Relaxed structures: R-3c AlF3(11-20) on Pnma Ca2SiO4(100)

1 cell of AlF3(11-20) on 1 of Ca2SiO4(100), with [1-10-1] along [001]; the film is strained by +3.1% and −3.9% in the plane and −0.7% along its normal. The learned potential PET-MAD placed the film on the substrate, for up to three pairs of terminations. DFT then relaxed up to 6 Å on each side of the interface, with the rest of the substrate held and the rest of the film rigid, and the same atoms of each slab alone.

The interface (16 Al, 16 Ca, 48 F, 32 O and 8 Si atoms), relaxed in r2SCAN+rVV10:
120
Lattice="5.0723 0 0 0 6.7451 0 0 0 53.76" pbc="T T F"
Ca 2.29 5.062 6.564
O 1.528 0.314 6.921
O 1.532 3.062 6.924
Si 2.108 1.687 7.62
O 3.705 1.685 7.822
O 3.593 5.06 8.257
Ca 5.015 0.055 8.693
Ca 5.016 3.319 8.69
O 1.408 1.686 9.136
O 1.275 5.059 9.651
Si 2.891 5.059 9.779
O 3.541 3.753 10.512
O 3.541 6.364 10.514
Ca 2.571 1.687 11.083
Ca 0.053 5.059 11.781
O 1.028 0.372 12.411
O 1.028 3 12.411
Si 0.366 1.686 13.15
O 3.812 1.686 13.192
O 4.046 5.059 13.794
Ca 2.536 0 14.231
Ca 2.536 3.373 14.231
O 1.026 1.686 14.668
O 1.26 5.059 15.27
Si 4.707 5.059 15.312
O 4.044 3.745 16.051
O 4.044 6.373 16.051
Ca 5.019 1.686 16.681
Ca 2.483 5.059 17.368
O 1.508 0.372 17.998
O 1.508 3 17.998
Si 2.17 1.686 18.737
O 3.796 1.686 18.779
O 3.563 5.059 19.38
Ca 0 0 19.818
Ca 0 3.373 19.818
O 1.51 1.686 20.255
O 1.276 5.059 20.857
Si 2.902 5.059 20.899
O 3.564 3.745 21.638
O 3.564 6.373 21.638
Ca 2.59 1.686 22.268
Ca 0.03 5.016 22.988
O 0.994 0.34 23.463
O 1.003 2.982 23.49
Si 0.345 1.663 24.187
O 3.796 1.645 24.306
O 4.058 5.053 25.275
Ca 2.487 6.647 25.257
Ca 2.633 3.256 25.58
O 1.011 1.625 25.676
O 1.38 4.946 26.183
Si 4.938 4.95 26.662
O 4.402 3.573 27.436
F 2.45 0.417 27.545
Ca 0.531 1.506 27.73
O 4.681 6.173 27.747
F 2.067 2.94 27.995
Al 3.386 6.608 28.94
Al 3.424 3.41 28.98
F 2.733 5.013 29.022
F 3.866 1.635 29.161
F 1.893 0.228 29.984
F 4.87 3.816 30.019
F 4.434 6.384 30.428
F 2.371 3.204 30.502
F 0.483 1.759 31.067
Al 0.81 0.097 31.442
Al 0.845 3.418 31.454
F 1.091 5.139 31.744
F 2.25 0.517 32.477
F 4.426 3.258 32.499
F 4.808 0.313 32.886
F 1.845 3.105 32.919
F 3.262 5.18 33.359
Al 3.322 0.12 33.889
Al 3.322 3.493 33.891
F 3.318 1.807 34.442
F 4.793 3.871 34.872
F 1.855 6.487 34.877
F 2.254 3.873 35.286
F 4.39 6.486 35.285
F 0.785 1.807 35.721
Al 0.786 0.121 36.272
Al 0.786 3.493 36.271
F 0.782 5.18 36.824
F 2.256 0.499 37.254
F 4.391 3.114 37.258
F 4.79 0.5 37.667
F 1.854 3.114 37.667
F 3.321 5.179 38.103
Al 3.322 0.12 38.652
Al 3.322 3.493 38.654
F 3.318 1.807 39.205
F 4.793 3.871 39.635
F 1.855 6.487 39.64
F 2.254 3.873 40.049
F 4.39 6.486 40.048
F 0.785 1.807 40.484
Al 0.786 0.121 41.035
Al 0.786 3.493 41.034
F 0.782 5.18 41.587
F 4.38 3.125 42.025
F 2.246 0.494 42.051
F 4.803 0.488 42.445
F 1.834 3.129 42.449
F 3.312 5.183 42.882
Al 3.356 0.126 43.435
Al 3.292 3.493 43.427
F 3.333 1.811 43.958
F 4.73 3.907 44.404
F 1.955 6.463 44.468
F 2.268 3.812 44.903
F 4.396 6.553 44.9
F 0.818 1.807 45.052
Al 0.714 3.476 45.743
Al 0.85 0.14 45.769
F 0.795 5.175 46.299
F 4.969 2.967 47.085
F 1.446 0.679 47.2

The strained slab of R-3c AlF3(11-20) alone (16 Al and 48 F atoms), relaxed in r2SCAN+rVV10:
64
Lattice="5.0723 0 0 0 6.7451 0 0 0 33.6" pbc="T T F"
F 4.153 0.68 7.133
F 2.38 2.963 7.171
F 3.322 5.178 7.936
Al 3.377 0.139 8.478
Al 3.228 3.477 8.485
F 3.307 1.808 9.189
F 4.784 3.803 9.329
F 1.829 6.553 9.325
F 2.176 3.913 9.826
F 4.442 6.457 9.813
F 0.773 1.808 10.281
Al 0.799 0.125 10.799
Al 0.74 3.491 10.802
F 0.765 5.181 11.351
F 2.255 0.483 11.784
F 4.355 3.129 11.784
F 4.779 0.491 12.202
F 1.83 3.126 12.206
F 3.307 5.181 12.646
Al 3.306 0.122 13.195
Al 3.306 3.495 13.196
F 3.302 1.809 13.748
F 4.776 3.873 14.178
F 1.838 6.488 14.182
F 2.238 3.874 14.591
F 4.374 6.488 14.591
F 0.769 1.808 15.027
Al 0.769 0.122 15.578
Al 0.77 3.494 15.576
F 0.765 5.181 16.129
F 2.24 0.5 16.559
F 4.375 3.115 16.564
F 4.774 0.502 16.973
F 1.838 3.115 16.972
F 3.305 5.181 17.408
Al 3.306 0.122 17.958
Al 3.306 3.495 17.959
F 3.302 1.809 18.511
F 4.776 3.873 18.941
F 1.838 6.488 18.945
F 2.238 3.874 19.354
F 4.374 6.488 19.354
F 0.769 1.808 19.79
Al 0.769 0.122 20.341
Al 0.77 3.494 20.339
F 0.765 5.181 20.892
F 4.364 3.127 21.33
F 2.229 0.495 21.357
F 4.787 0.489 21.75
F 1.818 3.13 21.755
F 3.295 5.185 22.188
Al 3.339 0.128 22.741
Al 3.276 3.494 22.733
F 3.317 1.812 23.263
F 4.714 3.908 23.709
F 1.938 6.465 23.773
F 2.252 3.814 24.208
F 4.379 6.554 24.205
F 0.802 1.809 24.357
Al 0.698 3.477 25.048
Al 0.834 0.141 25.074
F 0.779 5.176 25.605
F 4.953 2.968 26.39
F 1.43 0.68 26.505
